Relaxed structures from a DFT study of Mo on Si's site at the Si core of the basal 90° Shockley partial in SiC (P63mc)

They can include metastable forms and reference structures, such as a clean host or a free molecule. Learned potentials proposed many of the starting structures, and made any amorphous part.

The defect in the dipole's cell (C448MoSi447, charge +2), relaxed in r2SCAN:
896
Lattice="19.5527 -20.1928 -1.5565 17.7566 20.1928 1.5522 0 0 12.3107" pbc="T T T"
C 8.892 -5.502 -0.065
C 17.571 -17.968 -0.005
Si 19.367 -17.342 -0.003
C 19.449 -15.449 -0.007
Si 15.937 -14.796 -0.004
Si 21.24 -14.822 -0.009
C 15.967 -12.908 -0.008
C 21.281 -12.919 -0.013
Si 14.205 -12.274 -0.009
Si 19.51 -12.287 -0.011
Si 24.852 -12.31 -0.021
C 14.204 -10.403 -0.013
C 19.521 -10.394 -0.013
C 24.867 -10.394 -0.017
Si 12.43 -9.788 -0.015
Si 17.743 -9.766 -0.012
Si 23.086 -9.752 -0.014
Si 28.435 -9.767 -0.018
C 12.413 -7.917 -0.021
C 17.724 -7.873 -0.013
C 23.084 -7.835 -0.014
C 28.447 -7.832 -0.012
Si 8.884 -7.349 -0.037
Si 14.173 -7.282 -0.014
Si 19.492 -7.24 -0.013
Si 24.867 -7.193 -0.014
Si 30.247 -7.229 -0.01
C 14.133 -5.406 -0.012
C 19.442 -5.349 -0.014
C 24.85 -5.266 -0.015
C 30.283 -5.318 -0.005
Si 10.647 -4.886 -0.022
Si 5.411 -4.809 -0.022
Si 15.877 -4.748 -0.011
Si 21.205 -4.705 -0.016
Si 32.104 -4.713 -0.001
Si 26.643 -4.603 0.013
C 10.655 -3.055 -0.012
C 5.492 -2.924 -0.019
C 15.777 -2.857 -0.005
C 21.091 -2.808 -0.021
C 32.198 -2.808 0.005
C 26.629 -2.61 0.047
Si 13.989 -2.254 -0.001
Si 3.792 -2.236 0.013
Si 19.264 -2.197 -0.013
Si 30.431 -2.157 0.01
Si 24.68 -2.1 -0.028
C 13.785 -0.367 0.023
C 19.05 -0.312 -0.008
C 30.684 -0.259 0.003
C 36.004 -0.306 0.004
C 4.053 -0.344 0.075
Si 5.932 0.245 0.124
Si 11.989 0.229 0.068
Si 27.291 0.538 0.395
Si 9.404 0.204 1.2
C 8.073 -3.025 1.361
Si 25.113 0.53 1.357
C 8.965 2.096 1.412
C 20.226 -17.979 1.54
Si 22.037 -17.361 1.54
C 22.115 -15.464 1.531
C 16.802 -15.434 1.534
Si 23.917 -14.85 1.522
Si 18.583 -14.807 1.531
C 13.323 -12.883 1.531
C 18.621 -12.912 1.528
C 23.951 -12.937 1.52
Si 16.856 -12.28 1.529
Si 22.177 -12.294 1.525
C 11.548 -10.409 1.526
C 16.859 -10.398 1.526
C 22.192 -10.39 1.524
C 27.54 -10.408 1.52
Si 9.773 -9.802 1.521
Si 15.085 -9.776 1.527
Si 20.41 -9.76 1.526
Si 25.762 -9.755 1.522
C 9.766 -7.941 1.509
C 15.065 -7.894 1.524
C 20.397 -7.858 1.525
C 25.767 -7.826 1.524
Si 11.531 -7.323 1.524
Si 16.826 -7.257 1.526
Si 22.173 -7.222 1.525
Si 27.553 -7.191 1.527
C 6.259 -5.453 1.515
C 11.511 -5.463 1.527
C 16.777 -5.371 1.527
C 22.131 -5.322 1.522
C 27.565 -5.257 1.535
Si 8.032 -4.874 1.456
Si 13.244 -4.787 1.526
Si 18.53 -4.726 1.526
Si 23.904 -4.667 1.519
Si 29.398 -4.67 1.538
C 2.891 -2.869 1.544
C 13.17 -2.897 1.537
C 18.417 -2.832 1.527
C 23.806 -2.764 1.503
C 29.472 -2.767 1.548
Si 6.374 -2.356 1.526
Si 11.397 -2.31 1.523
Si 16.61 -2.217 1.536
Si 21.952 -2.173 1.513
Si 33.14 -2.186 1.547
C 21.717 -0.289 1.503
C 33.37 -0.29 1.532
Si 19.897 0.333 1.524
Si 35.17 0.333 1.542
C 14.379 2.177 1.546
C 19.72 2.223 1.532
C 24.919 2.375 1.528
Si 5.179 2.797 1.545
Si 10.749 2.756 1.513
Si 16.147 2.822 1.54
Si 21.454 2.874 1.531
C 5.244 4.699 1.536
C 10.685 4.659 1.528
C 16.064 4.712 1.537
C 21.39 4.755 1.537
Si 7.053 5.307 1.507
Si 12.466 5.313 1.536
Si 17.831 5.358 1.537
Si 23.133 5.422 1.547
C 7.075 7.231 1.525
C 12.442 7.224 1.538
C 17.796 7.252 1.539
C 23.114 7.293 1.544
C 28.423 7.323 1.544
Si 10.653 7.849 1.536
Si 16.01 7.869 1.54
Si 21.335 7.897 1.54
Si 26.649 7.924 1.545
C 10.659 9.769 1.541
C 16.008 9.763 1.542
C 21.328 9.77 1.54
C 26.643 9.78 1.536
Si 14.231 10.396 1.543
Si 19.556 10.4 1.541
Si 24.867 10.39 1.537
C 14.255 12.304 1.548
C 19.573 12.289 1.544
C 24.867 12.254 1.533
Si 16.045 12.926 1.548
Si 21.349 12.903 1.541
C 21.392 14.783 1.544
Si 27.689 -2.083 1.615
C 11.155 -0.421 1.589
C 1.341 -0.316 1.558
C 16.393 -0.332 1.554
Si 3.151 0.304 1.572
Si 14.568 0.285 1.579
Si 29.959 0.388 1.582
C 3.348 2.196 1.554
C 30.081 2.283 1.573
Si 31.858 2.893 1.56
Si 26.655 3.01 1.608
C 31.916 4.775 1.552
C 26.658 4.855 1.572
Si 28.422 5.465 1.554
C 16.101 14.821 1.553
Si 17.898 15.449 1.552
C 18.008 17.346 1.56
Si 16.263 17.99 1.561
C 6.744 -0.52 1.759
C 28.19 -0.231 1.801
C 8.277 -0.525 2.471
Si 8.809 -2.355 2.904
Si 8.884 -7.335 3.043
C 8.881 -5.478 3.018
Si 10.62 -4.83 3.047
Si 24.694 -2.118 3.024
C 24.425 -0.232 2.96
Si 22.56 0.368 3.023
Si 7.939 2.719 2.971
C 7.95 4.642 3.025
C 17.569 -17.966 3.078
Si 19.365 -17.34 3.077
C 19.447 -15.448 3.072
Si 15.949 -14.78 3.073
Si 21.239 -14.821 3.069
C 15.974 -12.898 3.07
C 21.28 -12.918 3.065
Si 14.208 -12.275 3.07
Si 19.51 -12.287 3.067
Si 24.853 -12.312 3.057
C 14.206 -10.405 3.067
C 19.52 -10.394 3.066
C 24.867 -10.397 3.061
Si 12.432 -9.793 3.064
Si 17.742 -9.766 3.066
Si 23.085 -9.756 3.063
Si 28.434 -9.765 3.061
C 12.419 -7.927 3.058
C 17.723 -7.873 3.065
C 23.08 -7.841 3.063
C 28.445 -7.83 3.068
Si 14.175 -7.283 3.061
Si 19.492 -7.241 3.064
Si 24.861 -7.2 3.063
Si 30.241 -7.216 3.076
C 14.136 -5.407 3.061
C 19.442 -5.349 3.064
C 24.838 -5.282 3.059
C 30.271 -5.294 3.089
Si 5.412 -4.815 3.065
Si 15.876 -4.747 3.066
Si 21.206 -4.706 3.06
Si 32.099 -4.707 3.081
Si 26.628 -4.627 3.065
C 5.497 -2.938 3.073
C 10.577 -2.936 3.053
C 15.773 -2.854 3.071
C 21.096 -2.809 3.055
C 32.192 -2.809 3.092
C 26.582 -2.691 3.059
Si 3.787 -2.246 3.083
Si 13.98 -2.248 3.081
Si 19.27 -2.199 3.063
Si 30.43 -2.121 3.09
C 13.698 -0.367 3.135
C 3.969 -0.348 3.115
C 19.064 -0.314 3.062
C 30.832 -0.252 3.069
C 36.003 -0.304 3.091
Si 5.764 0.242 3.148
Si 0.507 0.322 3.103
Si 17.249 0.312 3.078
Si 32.579 0.358 3.082
C 6.064 2.133 3.069
C 11.659 2.119 3.083
C 17.068 2.204 3.075
C 22.352 2.251 3.065
C 32.708 2.252 3.091
C 27.526 2.385 3.147
Si 13.448 2.781 3.085
Si 18.817 2.846 3.07
Si 24.062 2.935 3.08
Si 34.487 2.871 3.087
Si 29.28 3.007 3.102
C 13.374 4.68 3.077
C 18.737 4.732 3.074
C 24.026 4.803 3.087
C 29.297 4.853 3.087
Si 9.755 5.277 3.063
Si 15.152 5.334 3.077
Si 20.491 5.381 3.074
Si 31.07 5.44 3.088
Si 25.772 5.462 3.1
C 9.756 7.207 3.073
C 15.121 7.237 3.078
C 20.46 7.266 3.077
C 25.765 7.32 3.087
Si 7.976 7.86 3.068
Si 13.332 7.856 3.079
Si 18.679 7.882 3.077
Si 23.989 7.917 3.081
Si 29.31 7.925 3.083
C 13.334 9.762 3.082
C 18.672 9.767 3.08
C 23.983 9.777 3.077
Si 11.556 10.408 3.083
Si 16.899 10.398 3.082
Si 22.209 10.398 3.078
C 11.576 12.331 3.09
C 16.921 12.296 3.086
C 22.218 12.275 3.079
Si 13.375 12.939 3.089
Si 18.702 12.919 3.085
Si 23.991 12.874 3.072
C 13.424 14.84 3.095
C 18.757 14.808 3.089
Si 20.543 15.43 3.086
Si 15.234 15.459 3.094
C 15.342 17.359 3.101
Si 18.915 17.979 3.1
Si 11.818 0.219 3.184
Si 27.886 0.583 3.459
Si 8.338 0.214 4.293
C 8.059 -3.005 4.495
Si 29.983 0.543 4.516
C 8.793 2.082 4.502
C 20.221 -17.978 4.617
Si 22.033 -17.358 4.616
C 22.113 -15.463 4.607
C 16.798 -15.437 4.613
Si 18.581 -14.809 4.612
Si 23.916 -14.849 4.598
C 13.318 -12.893 4.609
C 18.62 -12.913 4.608
C 23.951 -12.936 4.596
Si 16.855 -12.281 4.609
Si 22.176 -12.295 4.603
C 11.548 -10.411 4.604
C 16.859 -10.398 4.607
C 22.191 -10.392 4.603
C 27.539 -10.408 4.597
Si 9.773 -9.803 4.597
Si 15.084 -9.775 4.606
Si 20.409 -9.761 4.604
Si 25.761 -9.756 4.6
C 9.767 -7.943 4.582
C 15.064 -7.892 4.603
C 20.396 -7.858 4.604
C 25.763 -7.828 4.602
Si 11.53 -7.321 4.588
Si 16.826 -7.257 4.604
Si 22.172 -7.223 4.602
Si 27.548 -7.187 4.607
C 6.259 -5.459 4.597
C 11.51 -5.458 4.58
C 16.776 -5.371 4.604
C 22.133 -5.32 4.6
C 27.541 -5.249 4.616
Si 8.023 -4.865 4.555
Si 13.25 -4.798 4.6
Si 18.53 -4.727 4.603
Si 23.908 -4.668 4.597
Si 29.347 -4.618 4.611
C 2.893 -2.863 4.625
C 13.184 -2.919 4.609
C 18.418 -2.833 4.602
C 23.823 -2.755 4.586
C 29.341 -2.631 4.615
Si 11.416 -2.364 4.623
Si 6.378 -2.297 4.609
Si 16.612 -2.218 4.609
Si 21.958 -2.172 4.59
Si 33.14 -2.181 4.622
Si 27.389 -2.086 4.65
C 16.406 -0.332 4.613
C 21.727 -0.288 4.569
C 33.366 -0.287 4.634
Si 14.592 0.286 4.633
Si 19.898 0.333 4.593
Si 35.165 0.336 4.634
Si 25.105 0.405 4.558
C 3.362 2.19 4.639
C 14.395 2.18 4.618
C 19.718 2.222 4.607
C 24.949 2.296 4.614
C 30.14 2.393 4.634
Si 10.68 2.683 4.596
Si 5.199 2.783 4.63
Si 16.155 2.825 4.614
Si 21.452 2.873 4.602
Si 31.896 2.94 4.629
Si 26.651 2.999 4.645
C 10.652 4.619 4.608
C 5.251 4.689 4.616
C 16.068 4.714 4.614
C 21.389 4.755 4.611
C 26.654 4.846 4.641
C 31.937 4.807 4.626
Si 7.06 5.294 4.587
Si 12.448 5.293 4.613
Si 17.833 5.359 4.613
Si 23.13 5.426 4.613
Si 28.421 5.458 4.63
C 7.078 7.223 4.603
C 12.434 7.213 4.615
C 17.797 7.253 4.616
C 23.112 7.296 4.617
C 28.423 7.319 4.624
Si 10.65 7.85 4.613
Si 16.011 7.869 4.617
Si 21.334 7.898 4.616
Si 26.649 7.925 4.623
C 10.657 9.769 4.618
C 16.008 9.764 4.62
C 21.327 9.771 4.617
C 26.643 9.779 4.614
Si 14.232 10.399 4.621
Si 19.556 10.4 4.619
Si 24.868 10.393 4.614
C 14.256 12.306 4.626
C 19.573 12.288 4.622
C 24.868 12.259 4.61
Si 16.046 12.926 4.626
Si 21.348 12.902 4.62
C 16.103 14.821 4.631
C 21.391 14.782 4.622
Si 17.899 15.45 4.63
C 18.01 17.348 4.639
Si 16.264 17.991 4.641
C 6.593 -0.401 4.689
C 1.355 -0.316 4.652
C 26.856 -0.245 4.744
Si 3.178 0.299 4.673
C 11.025 -0.534 4.833
C 9.483 -0.554 5.511
Si 8.976 -2.385 5.969
Si 15.935 -14.797 6.15
Si 21.239 -14.824 6.148
C 15.965 -12.909 6.147
C 21.28 -12.92 6.144
Si 14.203 -12.278 6.147
Si 19.509 -12.288 6.146
Si 24.851 -12.31 6.135
C 14.203 -10.406 6.144
C 19.52 -10.395 6.144
C 24.866 -10.395 6.139
Si 12.429 -9.789 6.141
Si 17.742 -9.767 6.145
Si 23.084 -9.756 6.141
Si 28.434 -9.765 6.138
C 12.413 -7.917 6.135
C 17.723 -7.873 6.143
C 23.078 -7.843 6.142
C 28.444 -7.829 6.145
Si 8.884 -7.349 6.119
Si 14.173 -7.282 6.142
Si 19.492 -7.241 6.143
Si 24.858 -7.203 6.141
Si 30.241 -7.216 6.138
C 8.892 -5.502 6.091
C 14.133 -5.406 6.143
C 19.442 -5.349 6.142
C 24.832 -5.287 6.144
C 30.267 -5.293 6.136
Si 10.646 -4.886 6.134
Si 5.411 -4.809 6.134
Si 15.877 -4.749 6.144
Si 21.205 -4.706 6.138
Si 32.091 -4.699 6.147
C 10.655 -3.055 6.144
C 5.492 -2.924 6.137
C 15.777 -2.857 6.149
C 21.094 -2.808 6.131
C 32.168 -2.79 6.147
Si 19.265 -2.197 6.138
Si 30.39 -2.116 6.137
C 19.051 -0.312 6.134
C 24.295 -0.243 6.108
C 30.652 -0.22 6.121
Si 22.498 0.366 6.126
Si 32.503 0.368 6.148
C 11.686 2.12 6.139
C 22.338 2.254 6.141
Si 7.95 2.723 6.09
Si 13.461 2.793 6.148
Si 18.814 2.846 6.147
Si 24.043 2.953 6.129
C 7.954 4.645 6.125
C 24.02 4.813 6.148
Si 9.756 5.28 6.143
Si 20.49 5.381 6.15
Si 7.976 7.861 6.145
C 17.562 -17.969 6.157
Si 19.362 -17.343 6.156
C 19.446 -15.451 6.151
Si 26.619 -4.639 6.169
C 26.561 -2.706 6.217
Si 13.989 -2.254 6.153
Si 3.793 -2.236 6.169
Si 24.658 -2.123 6.155
C 13.785 -0.367 6.177
C 4.053 -0.344 6.231
C 35.997 -0.304 6.173
Si 11.989 0.229 6.222
Si 0.494 0.323 6.181
Si 17.234 0.312 6.154
C 6.095 2.142 6.185
C 17.063 2.204 6.154
C 32.691 2.252 6.169
C 27.494 2.358 6.196
Si 34.48 2.868 6.169
Si 29.269 2.96 6.171
C 13.379 4.687 6.152
C 18.736 4.731 6.151
C 29.284 4.819 6.171
Si 15.155 5.338 6.152
Si 31.062 5.427 6.163
Si 25.769 5.462 6.165
C 9.756 7.209 6.15
C 15.122 7.239 6.155
C 20.46 7.266 6.154
C 25.766 7.318 6.164
Si 13.332 7.855 6.153
Si 18.678 7.882 6.155
Si 23.988 7.916 6.156
Si 29.309 7.924 6.161
C 13.334 9.762 6.157
C 18.672 9.767 6.158
C 23.983 9.776 6.153
Si 11.557 10.407 6.158
Si 16.899 10.398 6.159
Si 22.209 10.397 6.156
C 11.578 12.327 6.163
C 16.922 12.296 6.164
C 22.218 12.274 6.157
Si 13.375 12.94 6.166
Si 18.703 12.92 6.162
Si 23.992 12.871 6.151
C 13.424 14.842 6.172
C 18.758 14.81 6.167
Si 20.543 15.432 6.165
Si 15.234 15.461 6.171
C 15.341 17.36 6.178
Si 18.917 17.98 6.181
Si 5.932 0.245 6.28
Si 27.236 0.543 6.376
Si 9.405 0.205 7.355
C 8.074 -3.026 7.516
Si 8.032 -4.874 7.611
Si 25.028 0.552 7.632
C 8.965 2.096 7.567
C 20.223 -17.981 7.696
Si 22.036 -17.362 7.696
C 22.114 -15.465 7.687
C 16.79 -15.442 7.69
Si 23.916 -14.851 7.678
Si 18.576 -14.811 7.688
C 13.318 -12.897 7.687
C 18.616 -12.916 7.685
C 23.951 -12.937 7.676
Si 16.851 -12.286 7.686
Si 22.177 -12.295 7.681
C 11.548 -10.413 7.681
C 16.858 -10.402 7.683
C 22.192 -10.391 7.682
C 27.54 -10.408 7.676
Si 9.773 -9.803 7.677
Si 15.084 -9.778 7.682
Si 20.409 -9.761 7.682
Si 25.761 -9.756 7.678
C 9.766 -7.942 7.665
C 15.065 -7.895 7.679
C 20.396 -7.859 7.682
C 25.766 -7.827 7.681
Si 11.531 -7.323 7.679
Si 16.826 -7.257 7.682
Si 22.171 -7.224 7.68
Si 27.551 -7.193 7.689
C 6.259 -5.454 7.671
C 11.512 -5.464 7.682
C 16.777 -5.371 7.683
C 22.128 -5.324 7.68
C 27.561 -5.253 7.7
Si 13.244 -4.786 7.681
Si 18.529 -4.725 7.681
Si 23.899 -4.673 7.679
Si 29.397 -4.676 7.69
C 2.89 -2.869 7.699
C 13.17 -2.896 7.692
C 18.417 -2.831 7.68
C 23.792 -2.772 7.68
C 29.463 -2.77 7.696
Si 6.375 -2.356 7.682
Si 11.397 -2.31 7.678
Si 16.61 -2.216 7.689
Si 21.935 -2.171 7.675
Si 33.121 -2.183 7.692
Si 27.665 -2.148 7.685
C 11.156 -0.421 7.744
C 1.342 -0.317 7.715
C 16.392 -0.331 7.704
C 21.667 -0.288 7.654
C 28.157 -0.3 7.677
C 33.316 -0.286 7.7
Si 3.151 0.304 7.728
Si 14.567 0.285 7.732
Si 19.87 0.333 7.674
Si 35.144 0.334 7.705
Si 29.916 0.404 7.709
C 3.348 2.195 7.711
C 14.379 2.177 7.7
C 19.713 2.225 7.685
C 30.063 2.283 7.715
C 24.892 2.403 7.691
Si 5.179 2.797 7.701
Si 10.749 2.756 7.668
Si 16.147 2.822 7.694
Si 21.446 2.879 7.68
Si 31.854 2.894 7.707
Si 26.624 3.024 7.694
C 5.244 4.699 7.692
C 10.685 4.659 7.684
C 16.064 4.712 7.692
C 21.387 4.758 7.689
C 31.91 4.773 7.704
C 26.657 4.854 7.718
Si 7.053 5.307 7.663
Si 12.466 5.313 7.691
Si 17.831 5.358 7.691
Si 23.13 5.425 7.69
Si 28.424 5.459 7.705
C 7.075 7.231 7.681
C 12.442 7.224 7.693
C 17.796 7.252 7.693
C 23.113 7.295 7.694
C 28.424 7.317 7.702
Si 10.652 7.849 7.691
Si 16.01 7.869 7.695
Si 21.334 7.897 7.693
Si 26.649 7.923 7.702
C 10.657 9.769 7.695
C 16.008 9.763 7.698
C 21.328 9.771 7.695
C 26.644 9.778 7.692
Si 14.231 10.397 7.698
Si 19.556 10.4 7.697
Si 24.867 10.389 7.692
C 14.256 12.304 7.702
C 19.574 12.289 7.7
C 24.868 12.253 7.689
Si 16.045 12.926 7.703
Si 21.349 12.903 7.697
C 16.101 14.822 7.708
C 21.392 14.783 7.699
Si 17.898 15.449 7.707
C 18.007 17.347 7.716
Si 16.261 17.992 7.717
C 6.745 -0.52 7.915
C 8.277 -0.525 8.627
Si 8.81 -2.356 9.06
C 24.259 -0.241 9.143
Si 7.939 2.719 9.126
C 17.56 -17.97 9.231
Si 19.36 -17.343 9.231
C 19.443 -15.45 9.227
Si 15.933 -14.799 9.229
Si 21.236 -14.822 9.224
C 15.965 -12.912 9.225
C 21.278 -12.919 9.221
Si 14.204 -12.28 9.227
Si 19.508 -12.288 9.223
Si 24.854 -12.312 9.212
C 14.204 -10.409 9.221
C 19.52 -10.395 9.221
C 24.868 -10.396 9.217
Si 12.432 -9.794 9.219
Si 17.742 -9.768 9.222
Si 23.087 -9.753 9.219
Si 28.434 -9.767 9.217
C 12.42 -7.928 9.213
C 17.723 -7.874 9.221
C 23.085 -7.835 9.219
C 28.447 -7.832 9.225
Si 8.884 -7.336 9.199
Si 14.175 -7.283 9.216
Si 19.491 -7.241 9.22
Si 24.868 -7.194 9.219
Si 30.246 -7.229 9.225
C 8.881 -5.478 9.174
C 14.136 -5.407 9.216
C 19.441 -5.349 9.22
C 24.851 -5.263 9.219
C 30.28 -5.317 9.232
Si 5.412 -4.815 9.22
Si 10.62 -4.83 9.202
Si 15.876 -4.746 9.221
Si 21.203 -4.706 9.218
Si 32.102 -4.713 9.231
Si 26.643 -4.609 9.236
C 5.498 -2.938 9.228
C 10.577 -2.936 9.209
C 15.773 -2.853 9.227
C 21.086 -2.81 9.215
C 32.191 -2.808 9.238
Si 3.787 -2.246 9.238
Si 13.98 -2.248 9.236
Si 19.26 -2.196 9.22
Si 30.425 -2.158 9.241
Si 24.662 -2.103 9.204
C 19.044 -0.311 9.217
C 35.993 -0.305 9.244
Si 17.239 0.313 9.233
Si 22.463 0.369 9.187
C 6.065 2.132 9.224
C 11.66 2.119 9.239
C 17.065 2.205 9.23
C 22.329 2.257 9.221
Si 13.449 2.781 9.241
Si 18.813 2.848 9.225
Si 34.468 2.863 9.246
Si 24.026 2.975 9.231
C 7.951 4.642 9.18
C 13.374 4.68 9.232
C 18.736 4.733 9.229
C 24.015 4.826 9.239
C 29.284 4.819 9.247
Si 9.756 5.277 9.218
Si 15.152 5.334 9.233
Si 20.49 5.383 9.229
Si 31.063 5.424 9.244
C 9.756 7.207 9.228
C 15.121 7.237 9.234
C 20.46 7.268 9.232
C 25.767 7.313 9.243
Si 7.976 7.86 9.223
Si 13.332 7.856 9.234
Si 18.678 7.882 9.233
Si 23.988 7.913 9.236
Si 29.308 7.921 9.24
C 13.333 9.762 9.237
C 18.672 9.767 9.235
C 23.983 9.774 9.232
Si 11.556 10.409 9.233
Si 16.898 10.398 9.237
Si 22.21 10.397 9.234
C 11.575 12.332 9.236
C 16.921 12.296 9.241
C 22.219 12.274 9.235
Si 13.373 12.942 9.239
Si 18.702 12.919 9.24
Si 23.992 12.873 9.228
C 13.419 14.845 9.242
C 18.757 14.809 9.244
Si 20.543 15.43 9.241
Si 15.23 15.463 9.245
C 26.632 -2.572 9.253
C 13.7 -0.366 9.29
C 3.971 -0.348 9.269
C 30.68 -0.26 9.261
Si 5.766 0.242 9.303
Si 11.819 0.22 9.339
Si 0.502 0.32 9.257
Si 32.503 0.354 9.252
Mo 27.279 0.463 9.346
C 32.673 2.241 9.25
C 27.494 2.382 9.274
Si 29.287 2.969 9.254
Si 25.77 5.455 9.256
C 15.329 17.365 9.251
Si 18.915 17.979 9.255
Si 8.339 0.214 10.448
C 8.059 -3.005 10.65
Si 25.024 0.506 10.643
C 9.767 -7.944 10.737
Si 11.53 -7.321 10.743
C 11.51 -5.458 10.735
Si 8.023 -4.865 10.71
C 23.816 -2.759 10.746
Si 21.943 -2.169 10.749
C 21.671 -0.288 10.733
C 8.793 2.082 10.657
Si 7.061 5.293 10.742
C 20.223 -17.979 10.768
Si 22.033 -17.358 10.769
C 22.113 -15.463 10.761
C 16.793 -15.441 10.768
Si 18.578 -14.811 10.766
Si 23.916 -14.849 10.752
C 13.319 -12.896 10.766
C 18.617 -12.915 10.762
C 23.951 -12.936 10.751
Si 16.852 -12.285 10.763
Si 22.177 -12.293 10.757
C 11.549 -10.412 10.758
C 16.858 -10.401 10.761
C 22.192 -10.389 10.758
C 27.539 -10.409 10.753
Si 9.774 -9.804 10.752
Si 15.084 -9.776 10.759
Si 20.41 -9.76 10.759
Si 25.762 -9.755 10.755
C 15.064 -7.893 10.757
C 20.398 -7.857 10.758
C 25.767 -7.823 10.758
Si 16.826 -7.256 10.759
Si 22.174 -7.22 10.758
Si 27.551 -7.187 10.763
C 6.259 -5.46 10.752
C 16.776 -5.371 10.76
C 22.135 -5.318 10.756
C 27.558 -5.235 10.774
Si 13.25 -4.798 10.755
Si 18.528 -4.726 10.759
Si 23.909 -4.663 10.756
Si 29.392 -4.669 10.772
C 2.893 -2.864 10.779
C 13.184 -2.918 10.764
C 18.415 -2.832 10.76
C 29.447 -2.748 10.781
Si 11.416 -2.364 10.778
Si 6.378 -2.297 10.764
Si 16.61 -2.216 10.766
Si 33.139 -2.189 10.777
Si 27.643 -2.111 10.843
C 6.594 -0.401 10.845
C 1.356 -0.317 10.803
C 16.405 -0.331 10.773
C 33.342 -0.293 10.78
Si 3.179 0.299 10.826
Si 14.592 0.287 10.791
Si 19.87 0.333 10.755
Si 35.153 0.332 10.782
Si 29.872 0.43 10.795
C 3.362 2.19 10.793
C 14.395 2.18 10.774
C 19.71 2.224 10.764
C 30.056 2.296 10.801
C 24.902 2.369 10.77
Si 10.68 2.683 10.752
Si 5.199 2.783 10.785
Si 16.154 2.825 10.77
Si 21.443 2.879 10.764
Si 31.849 2.895 10.792
C 10.652 4.619 10.763
C 5.252 4.689 10.771
C 16.069 4.714 10.77
C 21.386 4.759 10.769
C 26.661 4.829 10.796
C 31.909 4.773 10.785
Si 12.449 5.293 10.768
Si 17.833 5.36 10.769
Si 23.126 5.433 10.777
Si 28.424 5.448 10.794
C 7.078 7.223 10.758
C 12.434 7.213 10.771
C 17.798 7.253 10.771
C 23.111 7.299 10.775
C 28.423 7.31 10.779
Si 10.651 7.85 10.768
Si 16.011 7.869 10.772
Si 21.333 7.899 10.772
Si 26.65 7.921 10.779
C 10.658 9.77 10.772
C 16.008 9.764 10.775
C 21.327 9.772 10.772
C 26.644 9.775 10.769
Si 14.231 10.399 10.775
Si 19.555 10.4 10.774
Si 24.868 10.391 10.77
C 14.255 12.307 10.778
C 19.573 12.289 10.778
C 24.869 12.258 10.766
Si 16.045 12.927 10.779
Si 21.348 12.902 10.775
C 16.1 14.823 10.783
C 21.391 14.781 10.778
Si 17.897 15.45 10.784
C 18.005 17.349 10.792
Si 16.258 17.991 10.792
Si 26.631 2.981 10.867
C 11.025 -0.534 10.988
C 27.95 -0.2 11.053
C 9.484 -0.554 11.666
Si 8.976 -2.385 12.124
C 24.295 -0.238 12.194
Si 7.95 2.723 12.245
Si 0.498 0.322 12.329
Si 17.233 0.312 12.317
Si 22.498 0.365 12.255
Si 32.517 0.355 12.316
C 6.095 2.142 12.34
C 11.686 2.121 12.294
C 17.063 2.204 12.312
C 32.68 2.241 12.325
C 22.335 2.254 12.297
Si 13.461 2.793 12.305
Si 18.814 2.846 12.307
Si 34.473 2.864 12.322
Si 24.033 2.966 12.314
C 7.954 4.646 12.28
C 13.379 4.687 12.307
C 18.736 4.732 12.309
C 24.018 4.822 12.313
C 29.288 4.815 12.332
Si 9.756 5.28 12.298
Si 15.155 5.338 12.307
Si 20.49 5.381 12.31
Si 31.059 5.422 12.326
Si 25.773 5.453 12.337
C 9.757 7.209 12.305
C 15.123 7.238 12.31
C 20.46 7.267 12.311
C 25.768 7.312 12.318
Si 7.976 7.86 12.3
Si 13.333 7.855 12.309
Si 18.678 7.882 12.311
Si 23.989 7.913 12.314
Si 29.31 7.922 12.317
C 13.335 9.76 12.312
C 18.672 9.767 12.313
C 23.984 9.774 12.31
Si 11.558 10.404 12.313
Si 16.898 10.398 12.314
Si 22.21 10.396 12.311
C 11.58 12.322 12.318
C 16.921 12.297 12.318
C 22.219 12.273 12.312
Si 13.376 12.937 12.32
Si 18.702 12.92 12.317
Si 23.992 12.87 12.307
C 13.427 14.839 12.325
C 18.756 14.81 12.321
Si 20.543 15.432 12.319
Si 15.235 15.459 12.325
C 15.34 17.36 12.331
Si 18.916 17.98 12.334
C 27.499 2.37 12.398
Si 29.252 2.953 12.357
